Relaxed structures: F-43m ZnS(100) on I41/a SrWO4(001)

2 cells of ZnS(100) on 1 of SrWO4(001), with [001] along [100]; the film is strained by +0.7% and +0.7% in the plane and −0.8% along its normal. The learned potential PET-MAD placed the film on the substrate, for up to three pairs of terminations. DFT then relaxed up to 6 Å on each side of the interface, with the rest of the substrate held and the rest of the film rigid, and the same atoms of each slab alone.

The interface (28 O, 14 S, 7 Sr, 7 W and 14 Zn atoms), relaxed in r2SCAN+rVV10:
70
Lattice="5.4062 0 0 0 5.4062 0 0 0 51.2" pbc="T T F"
O 4.549 1.18 6.673
O 0.85 4.234 6.672
Sr 2.697 2.704 7.624
W 5.401 0.002 7.673
O 1.288 0.875 8.591
O 4.111 4.533 8.59
O 4.134 1.89 9.579
O 1.267 3.517 9.58
W 5.404 2.703 10.541
Sr 2.701 0 10.553
O 0.777 1.449 11.54
O 4.627 3.958 11.54
O 3.48 1.431 12.54
O 1.926 3.975 12.54
Sr 0 0 13.528
W 2.703 2.703 13.528
O 1.431 1.926 14.517
O 3.975 3.48 14.517
O 3.975 0.777 15.5
O 1.431 4.629 15.5
W 2.703 0 16.489
Sr 0 2.703 16.489
O 1.926 1.272 17.477
O 3.48 4.134 17.477
O 4.629 1.272 18.461
O 0.777 4.134 18.461
W 0 0 19.45
Sr 2.703 2.703 19.45
O 1.272 0.777 20.438
O 4.134 4.629 20.438
O 4.138 1.929 21.431
O 1.27 3.476 21.431
W 0.002 2.701 22.421
Sr 2.704 5.404 22.407
O 0.781 1.43 23.406
O 4.63 3.972 23.407
O 3.5 1.409 24.377
O 1.916 3.994 24.383
W 2.709 2.7 25.326
Sr 0.004 5.403 25.442
O 1.408 1.91 26.26
O 4.015 3.482 26.261
Zn 0.009 2.696 27.711
S 3.977 1.135 28.252
S 1.45 4.253 28.252
Zn 2.713 2.694 29.536
Zn 0.011 5.397 29.684
S 1.374 1.377 30.948
S 4.053 4.01 30.948
Zn 0.011 2.694 32.29
Zn 2.714 5.397 32.269
S 4.065 1.343 33.609
S 1.362 4.046 33.609
Zn 2.714 2.694 34.941
Zn 0.011 5.397 34.941
S 1.362 1.343 36.274
S 4.065 4.046 36.274
Zn 0.011 2.694 37.606
Zn 2.714 5.397 37.606
S 4.065 1.343 38.939
S 1.362 4.046 38.939
Zn 2.712 2.693 40.249
Zn 0.01 5.397 40.272
S 1.372 1.354 41.6
S 4.052 4.033 41.599
Zn 0.006 2.692 42.943
Zn 2.709 5.394 42.942
S 4.204 1.198 44.32
S 1.218 4.184 44.319
Zn 2.712 2.691 44.511

The strained slab of F-43m ZnS(100) alone (14 S and 14 Zn atoms), relaxed in r2SCAN+rVV10:
28
Lattice="5.4062 0 0 0 5.4062 0 0 0 30.24" pbc="T T F"
Zn 0.016 2.69 6.881
S 3.929 1.197 7.074
S 1.509 4.184 7.071
Zn 2.716 2.69 8.448
Zn 0.014 5.392 8.449
S 1.358 1.347 9.797
S 4.081 4.029 9.797
Zn 0.016 2.688 11.138
Zn 2.719 5.39 11.117
S 4.072 1.335 12.457
S 1.369 4.038 12.457
Zn 2.72 2.686 13.789
Zn 0.017 5.389 13.789
S 1.369 1.335 15.122
S 4.072 4.038 15.122
Zn 0.017 2.686 16.454
Zn 2.72 5.389 16.454
S 4.072 1.335 17.787
S 1.369 4.038 17.787
Zn 2.719 2.685 19.097
Zn 0.016 5.389 19.119
S 1.379 1.346 20.447
S 4.059 4.026 20.447
Zn 0.013 2.684 21.791
Zn 2.716 5.386 21.79
S 4.21 1.19 23.168
S 1.225 4.176 23.167
Zn 2.719 2.683 23.359

The interface (28 O, 14 S, 7 Sr, 7 W and 14 Zn atoms), relaxed in r2SCAN+rVV10:
70
Lattice="5.4062 0 0 0 5.4062 0 0 0 53.76" pbc="T T F"
O 4.549 1.18 7.377
O 0.85 4.234 7.376
Sr 2.697 2.704 8.328
W 5.401 0.002 8.377
O 1.288 0.875 9.295
O 4.111 4.533 9.294
O 4.134 1.89 10.283
O 1.267 3.517 10.284
W 5.404 2.703 11.245
Sr 2.701 0 11.257
O 0.777 1.449 12.244
O 4.627 3.958 12.244
O 3.48 1.431 13.244
O 1.926 3.975 13.244
Sr 0 0 14.232
W 2.703 2.703 14.232
O 1.431 1.926 15.221
O 3.975 3.48 15.221
O 3.975 0.777 16.204
O 1.431 4.629 16.204
W 2.703 0 17.193
Sr 0 2.703 17.193
O 1.926 1.272 18.181
O 3.48 4.134 18.181
O 4.629 1.272 19.165
O 0.777 4.134 19.165
W 0 0 20.154
Sr 2.703 2.703 20.154
O 1.272 0.777 21.142
O 4.134 4.629 21.142
O 4.1 1.97 22.147
O 1.25 3.479 22.14
W 5.403 2.687 23.133
Sr 2.724 5.341 23.129
O 0.742 1.338 24.021
O 4.68 3.918 24.219
O 3.385 1.37 25.032
O 2.033 3.867 25.145
Sr 0.208 0.148 26.05
W 2.967 2.687 26.157
O 4.633 2.601 27
O 1.763 1.973 27.276
S 3.238 4.866 27.655
Zn 4.568 3.481 28.816
Zn 2.107 0.853 28.963
S 0.619 4.852 30.109
S 3.385 2.17 30.3
Zn 4.729 0.753 31.547
Zn 1.972 3.555 31.519
S 0.652 2.158 32.853
S 3.344 4.857 32.874
Zn 1.999 0.806 34.194
Zn 4.702 3.509 34.194
S 3.35 2.157 35.526
S 0.647 4.861 35.526
Zn 4.702 0.806 36.859
Zn 1.999 3.509 36.859
S 0.647 2.157 38.191
S 3.35 4.861 38.191
Zn 1.999 0.806 39.524
Zn 4.702 3.509 39.524
S 3.35 2.157 40.839
S 0.647 4.861 40.868
Zn 4.681 0.823 42.185
Zn 2.014 3.489 42.183
S 0.648 2.155 43.528
S 3.348 4.857 43.528
Zn 1.675 0.477 44.779
Zn 5.024 3.826 44.775
S 0.639 4.86 46.381

The strained slab of F-43m ZnS(100) alone (14 S and 14 Zn atoms), relaxed in r2SCAN+rVV10:
28
Lattice="5.4062 0 0 0 5.4062 0 0 0 33.6" pbc="T T F"
S 3.348 4.867 7.26
Zn 2.332 0.487 8.877
Zn 4.375 3.85 8.876
S 3.354 2.167 10.131
S 0.65 4.87 10.131
Zn 4.722 0.832 11.475
Zn 1.983 3.499 11.474
S 0.651 2.164 12.816
S 3.354 4.867 12.794
Zn 2.003 0.812 14.134
Zn 4.706 3.515 14.134
S 3.354 2.164 15.467
S 0.651 4.867 15.467
Zn 4.706 0.812 16.799
Zn 2.003 3.515 16.799
S 0.651 2.164 18.132
S 3.354 4.867 18.132
Zn 2.003 0.812 19.464
Zn 4.706 3.515 19.464
S 3.354 2.163 20.779
S 0.651 4.867 20.809
Zn 4.684 0.83 22.125
Zn 2.018 3.495 22.124
S 0.651 2.161 23.469
S 3.352 4.864 23.469
Zn 1.678 0.484 24.719
Zn 5.027 3.832 24.716
S 0.643 4.866 26.321
